Relaxed structures from a DFT study of an N vacancy in a stack of monoclinic ZrO2(010) between TiN(001) electrodes

They can include metastable forms and reference structures, such as a clean host or a free molecule. Learned potentials proposed many of the starting structures, and made any amorphous part.

A periodic cell (N59O112Ti60Zr56, net moment 0.6 μB), relaxed in r2SCAN:
287
Lattice="10.6607 0 0 3.6445 10.1684 0 0.1102 0.0105 29.9772" pbc="T T T"
Ti 9.604 1.465 0.021
Ti 5.586 2.367 0.031
N 5.871 4.394 0.047
N 12.35 5.23 0.04
Ti 10.272 5.699 0.031
N 8.226 6.084 0.013
Ti 3.172 0.583 0.081
N 7.598 1.884 0.066
Ti 7.904 3.982 0.099
Ti 3.793 4.841 0.052
Ti 6.185 6.489 0.065
Ti 12.641 7.25 0.085
N 10.625 7.766 0.065
Ti 8.554 8.131 0.097
N 6.477 8.633 0.062
Ti 4.457 8.95 0.055
Ti 10.878 9.939 0.103
Ti 10.001 3.526 2.044
Ti 5.198 0.141 2.123
N 3.14 0.58 2.11
Ti 1.075 0.996 2.069
N 9.67 1.422 2.093
N 5.528 2.281 2.108
Ti 3.443 2.7 2.094
N 1.396 3.112 2.076
N 7.926 3.971 2.107
Ti 5.842 4.411 2.145
N 3.773 4.817 2.109
Ti 12.367 5.229 2.132
N 10.296 5.657 2.115
N 6.168 6.512 2.127
N 12.687 7.348 2.125
Ti 10.602 7.771 2.143
N 8.541 8.205 2.147
Ti 6.475 8.624 2.087
N 4.413 9.047 2.106
Ti 13.008 9.482 2.06
N 10.93 9.9 2.146
Ti 7.606 1.85 2.156
Ti 8.226 6.105 2.167
Ti 4.121 6.94 2.154
N 5.21 0.15 4.216
Ti 3.146 0.675 4.19
N 1.075 1.004 4.191
Ti 9.68 1.436 4.213
N 7.607 1.851 4.238
Ti 5.544 2.27 4.228
N 3.457 2.707 4.196
Ti 1.371 3.118 4.227
N 9.988 3.538 4.228
Ti 7.945 3.955 4.239
N 5.854 4.376 4.239
Ti 3.759 4.815 4.213
N 12.364 5.232 4.242
Ti 10.302 5.631 4.243
N 8.238 6.075 4.238
Ti 6.161 6.407 4.23
N 4.098 6.936 4.217
Ti 12.678 7.346 4.226
Ti 8.636 8.176 4.235
Ti 4.321 9.088 4.209
N 12.997 9.481 4.228
Ti 10.948 9.912 4.239
N 10.624 7.769 4.254
Ti 5.183 0.145 6.289
N 3.139 0.572 6.312
Ti 1.082 1.008 6.307
N 9.67 1.421 6.348
Ti 7.588 1.819 6.327
Ti 3.467 2.652 6.296
N 1.399 3.119 6.329
N 7.916 3.952 6.329
N 3.785 4.816 6.309
N 10.304 5.657 6.346
Ti 8.24 6.08 6.312
N 6.172 6.518 6.312
Ti 4.123 6.971 6.269
N 12.691 7.359 6.341
N 8.535 8.201 6.328
N 4.425 9.063 6.311
N 10.93 9.893 6.344
N 5.534 2.265 6.357
Ti 9.981 3.54 6.414
Ti 5.854 4.411 6.356
Ti 12.387 5.247 6.377
Ti 10.592 7.781 6.388
Ti 6.483 8.631 6.393
Ti 13.03 9.469 6.394
N 5.208 0.151 8.393
Ti 3.16 0.601 8.427
N 1.072 1.033 8.414
Ti 9.664 1.421 8.406
Ti 5.487 2.206 8.433
N 3.467 2.695 8.385
Ti 1.474 3.06 8.376
Ti 7.884 3.923 8.375
Ti 3.82 4.822 8.351
Ti 10.239 5.651 8.392
N 8.244 6.061 8.389
Ti 6.17 6.539 8.372
N 4.105 6.947 8.354
Ti 12.79 7.377 8.391
Ti 8.485 8.227 8.385
Ti 4.469 9.058 8.374
Ti 10.86 9.943 8.381
N 7.581 1.811 8.483
N 5.859 4.383 8.472
N 12.393 5.254 8.503
N 10.603 7.768 8.512
N 6.481 8.628 8.505
N 9.974 3.538 8.583
N 13.03 9.486 8.567
O 3.043 0.475 10.408
O 3.875 4.817 10.416
O 6.218 6.536 10.416
O 1.371 3.231 10.47
O 7.828 3.701 10.544
O 4.494 9.091 10.462
O 11.033 9.772 10.464
O 5.589 2.389 10.601
O 12.613 7.447 10.633
O 8.437 8.209 10.566
O 9.486 1.459 10.672
Zr 5.869 4.565 10.686
Zr 2.01 5.329 10.687
O 10.462 5.612 10.671
Zr 10.354 7.764 10.676
Zr 9.828 3.608 10.777
Zr 13.241 9.476 10.821
Zr 6.435 8.498 10.998
Zr 7.216 1.516 11.265
Zr 1.811 1.49 11.535
O 10.805 3.071 12.645
O 0.551 0.37 12.72
O 5.476 4.733 12.733
O 6.816 9.791 12.747
O 12.308 9.938 12.713
O 6.038 0.509 12.772
O 2.422 5.294 12.781
O 5.361 7.584 12.766
O 10.578 7.633 12.774
O 8.302 5.195 12.859
O 2.832 2.378 12.994
O 7.976 2.456 13.009
Zr 9.724 1.428 13.687
Zr 4.161 6.122 13.71
Zr 4.42 1.188 13.76
Zr 9.438 6.351 13.932
Zr 6.95 4.116 14.05
Zr 1.479 3.858 14.096
Zr 10.849 9.313 14.067
Zr 5.495 9.11 14.177
O 4.98 2.884 14.72
O 3.793 7.926 14.744
O 9.062 8.147 14.744
O 10.832 5.347 15.044
O 10.327 2.817 15.089
O 8.658 0.37 15.232
O 5.462 5.381 15.227
O 3.346 0.294 15.27
O 2.835 5.269 15.264
O 0.678 0.248 15.361
O 5.994 0.333 15.38
O 8.115 5.411 15.378
O 2.255 2.844 15.619
O 11.803 8.02 15.557
O 7.495 2.951 15.695
O 6.488 8.009 15.659
Zr 4.035 3.876 16.271
Zr 13.571 9.078 16.254
Zr 9.26 3.887 16.408
Zr 8.259 9.112 16.367
Zr 11.971 6.282 16.706
Zr 2.004 1.147 16.802
Zr 7.34 1.195 16.805
Zr 6.603 6.275 16.781
O 2.977 7.343 17.397
O 3.832 2.198 17.459
O 8.315 7.365 17.45
O 9.082 2.236 17.568
O 10.514 4.916 17.73
O 5.168 4.869 17.79
O 2.502 4.869 17.901
O 4.229 9.919 17.851
O 12.235 9.949 17.905
O 6.891 9.957 17.936
O 9.566 9.954 17.881
O 7.836 4.886 17.962
O 1.102 2.256 18.223
O 10.995 7.334 18.243
O 6.446 2.269 18.28
O 5.64 7.308 18.294
Zr 3.891 6.237 18.901
Zr 9.257 6.268 18.928
Zr 10.051 1.126 18.977
Zr 4.727 1.182 18.991
Zr 6.523 4.008 19.394
Zr 11.87 3.985 19.356
Zr 5.646 9.048 19.392
Zr 10.974 9.075 19.396
O 4.762 2.937 20.057
O 10.111 2.896 20.058
O 3.882 7.977 20.065
O 9.235 7.987 20.099
O 2.612 5.397 20.436
O 10.621 5.369 20.427
O 0.805 0.275 20.489
O 3.467 0.273 20.502
O 6.127 0.29 20.53
O 8.782 0.271 20.515
O 5.279 5.391 20.501
O 7.959 5.394 20.461
O 2.128 2.897 20.809
O 7.399 2.909 20.882
O 6.591 8.012 20.9
O 11.857 7.999 20.904
Zr 9.171 3.938 21.501
Zr 3.839 3.997 21.522
Zr 13.642 9.006 21.535
Zr 8.329 9.042 21.582
Zr 2.087 1.152 21.988
Zr 11.862 6.231 21.98
Zr 6.569 6.268 22.004
Zr 7.359 1.23 22.095
O 3.797 2.3 22.654
O 9.096 2.263 22.702
O 2.845 7.353 22.722
O 8.263 7.364 22.828
O 10.476 4.796 22.931
O 4.208 9.93 22.985
O 9.504 10.07 23.023
O 2.462 4.822 23.093
O 5.135 4.846 23.063
O 7.77 4.849 23.103
O 1.025 2.27 23.314
O 5.462 7.361 23.322
O 6.861 10.112 23.371
O 10.87 7.277 23.473
O 12.123 10.094 23.478
O 6.428 2.344 23.57
Zr 9.264 5.965 24.125
Zr 10.144 1.185 24.15
Zr 3.829 6.215 24.154
Zr 4.703 1.429 24.268
Zr 10.593 9.021 24.539
Zr 12.049 3.804 24.63
Zr 5.515 8.964 24.585
Zr 6.38 4.216 24.704
O 2.763 2.613 25.481
O 10.237 2.646 25.52
O 4.008 7.796 25.497
O 5.626 0.079 25.618
O 0.846 0.297 25.593
O 10.644 5.012 25.551
O 5.184 5.552 25.619
O 2.39 5.652 25.605
O 5.189 2.886 25.66
O 7.947 5.233 25.682
O 9.632 7.401 25.655
O 6.895 8.284 25.81
O 11.955 8.676 25.97
Zr 11.509 6.646 26.538
Zr 7.83 6.989 26.918
Zr 3.783 2.988 27.323
Zr 4.318 6.756 27.297
Zr 10.163 3.634 27.409
Zr 1.304 0.834 27.595
Zr 5.418 0.168 27.724
O 3.338 0.834 27.728
O 9.903 1.332 27.846
O 1.489 2.999 27.832
Zr 12.89 9.449 27.773
O 10.366 5.653 27.927
O 12.933 7.293 27.93
O 4.389 9.012 27.922
O 5.545 2.208 28.032
O 3.866 4.869 27.956
O 6.199 6.58 27.991
O 8.71 8.337 28.05
O 11.018 10.067 28.027
N 10.082 3.561 29.817
N 1.206 0.973 29.865
N 3.564 2.749 29.911
N 4.206 6.926 29.947
N 13.076 9.473 29.912
N 5.315 0.18 29.974
Ti 1.493 3.229 29.968
